Relaxed structures: CaAuF5

Biaxial strain was applied to CaAuF5 in the (001) plane. Positive strain is tensile. Indices refer to the conventional cell of the ordered crystal (P-1). The atoms and the rest of the lattice relaxed, so that the only stress is the imposed one.

CaAuF5 (P-1), -1% biaxial strain in the (001) plane, relaxed in r2SCAN (doubtful: two programs disagree under PBEsol):
{"group": "P-1", "cell": {"a": 4.246, "b": 5.033, "c": 5.987, "alpha": 93.33, "beta": 101.21, "gamma": 109.59}, "sites": [["Au", "1g", 0, 0.5, 0.5], ["Ca", "1a", 0, 0, 0], ["F", "1d", 0.5, 0, 0], ["F", "2i", 0.1092, 0.388, 0.7989], ["F", "2i", 0.2026, 0.2535, 0.3708]]}

CaAuF5 (P-1), -1% biaxial strain in the (001) plane, relaxed in PBEsol (doubtful: two programs disagree under PBEsol):
{"group": "P-1", "cell": {"a": 4.236, "b": 5.176, "c": 5.937, "alpha": 93.14, "beta": 100.55, "gamma": 108.01}, "sites": [["Au", "1g", 0, 0.5, 0.5], ["Ca", "1a", 0, 0, 0], ["F", "1d", 0.5, 0, 0], ["F", "2i", 0.1007, 0.3743, 0.7949], ["F", "2i", 0.1986, 0.2586, 0.3625]]}

CaAuF5 (P-1), -0.5% biaxial strain in the (001) plane, relaxed in r2SCAN (doubtful: two programs disagree under PBEsol):
{"group": "P-1", "cell": {"a": 4.268, "b": 5.058, "c": 5.972, "alpha": 93.36, "beta": 101.45, "gamma": 109.59}, "sites": [["Au", "1g", 0, 0.5, 0.5], ["Ca", "1a", 0, 0, 0], ["F", "1d", 0.5, 0, 0], ["F", "2i", 0.107, 0.3861, 0.7991], ["F", "2i", 0.2024, 0.2555, 0.3707]]}

CaAuF5 (P-1), -0.5% biaxial strain in the (001) plane, relaxed in PBEsol (doubtful: two programs disagree under PBEsol):
{"group": "P-1", "cell": {"a": 4.257, "b": 5.202, "c": 5.923, "alpha": 93.17, "beta": 100.8, "gamma": 108.01}, "sites": [["Au", "1g", 0, 0.5, 0.5], ["Ca", "1a", 0, 0, 0], ["F", "1d", 0.5, 0, 0], ["F", "2i", 0.0981, 0.3719, 0.7947], ["F", "2i", 0.1985, 0.2609, 0.362]]}

CaAuF5 (P-1), +0.5% biaxial strain in the (001) plane, relaxed in r2SCAN (doubtful: two programs disagree under PBEsol):
{"group": "P-1", "cell": {"a": 4.311, "b": 5.109, "c": 5.941, "alpha": 93.42, "beta": 101.9, "gamma": 109.58}, "sites": [["Au", "1g", 0, 0.5, 0.5], ["Ca", "1a", 0, 0, 0], ["F", "1d", 0.5, 0, 0], ["F", "2i", 0.1024, 0.382, 0.7993], ["F", "2i", 0.2019, 0.2596, 0.3703]]}

CaAuF5 (P-1), +0.5% biaxial strain in the (001) plane, relaxed in PBEsol (doubtful: two programs disagree under PBEsol):
{"group": "P-1", "cell": {"a": 4.3, "b": 5.254, "c": 5.894, "alpha": 93.27, "beta": 101.27, "gamma": 108.01}, "sites": [["Au", "1g", 0, 0.5, 0.5], ["Ca", "1a", 0, 0, 0], ["F", "1d", 0.5, 0, 0], ["F", "2i", 0.0923, 0.367, 0.7941], ["F", "2i", 0.1982, 0.2653, 0.3611]]}

CaAuF5 (P-1), +1% biaxial strain in the (001) plane, relaxed in r2SCAN (doubtful: two programs disagree under PBEsol):
{"group": "P-1", "cell": {"a": 4.333, "b": 5.135, "c": 5.926, "alpha": 93.45, "beta": 102.12, "gamma": 109.58}, "sites": [["Au", "1g", 0, 0.5, 0.5], ["Ca", "1a", 0, 0, 0], ["F", "1d", 0.5, 0, 0], ["F", "2i", 0.1, 0.38, 0.7993], ["F", "2i", 0.2016, 0.2615, 0.3701]]}

CaAuF5 (P-1), +1% biaxial strain in the (001) plane, relaxed in PBEsol (doubtful: two programs disagree under PBEsol):
{"group": "P-1", "cell": {"a": 4.322, "b": 5.28, "c": 5.879, "alpha": 93.32, "beta": 101.5, "gamma": 108.01}, "sites": [["Au", "1g", 0, 0.5, 0.5], ["Ca", "1a", 0, 0, 0], ["F", "1d", 0.5, 0, 0], ["F", "2i", 0.0893, 0.3645, 0.7937], ["F", "2i", 0.1981, 0.2675, 0.3606]]}

CaAuF5 (P-1), +1% biaxial strain in the (001) plane, other dimensions held, relaxed in r2SCAN (doubtful: two programs disagree under PBEsol):
{"group": "P-1", "cell": {"a": 4.333, "b": 5.135, "c": 5.961, "alpha": 93.41, "beta": 101.77, "gamma": 109.58}, "sites": [["Au", "1g", 0, 0.5, 0.5], ["Ca", "1a", 0, 0, 0], ["F", "1d", 0.5, 0, 0], ["F", "2i", 0.1, 0.3776, 0.7963], ["F", "2i", 0.2002, 0.2624, 0.3674]]}

CaAuF5 (P-1), +1% biaxial strain in the (001) plane, other dimensions held, relaxed in PBEsol (doubtful: two programs disagree under PBEsol):
{"group": "P-1", "cell": {"a": 4.322, "b": 5.28, "c": 5.911, "alpha": 93.25, "beta": 101.18, "gamma": 108.0}, "sites": [["Au", "1g", 0, 0.5, 0.5], ["Ca", "1a", 0, 0, 0], ["F", "1d", 0.5, 0, 0], ["F", "2i", 0.0893, 0.3626, 0.7911], ["F", "2i", 0.196, 0.2677, 0.3584]]}
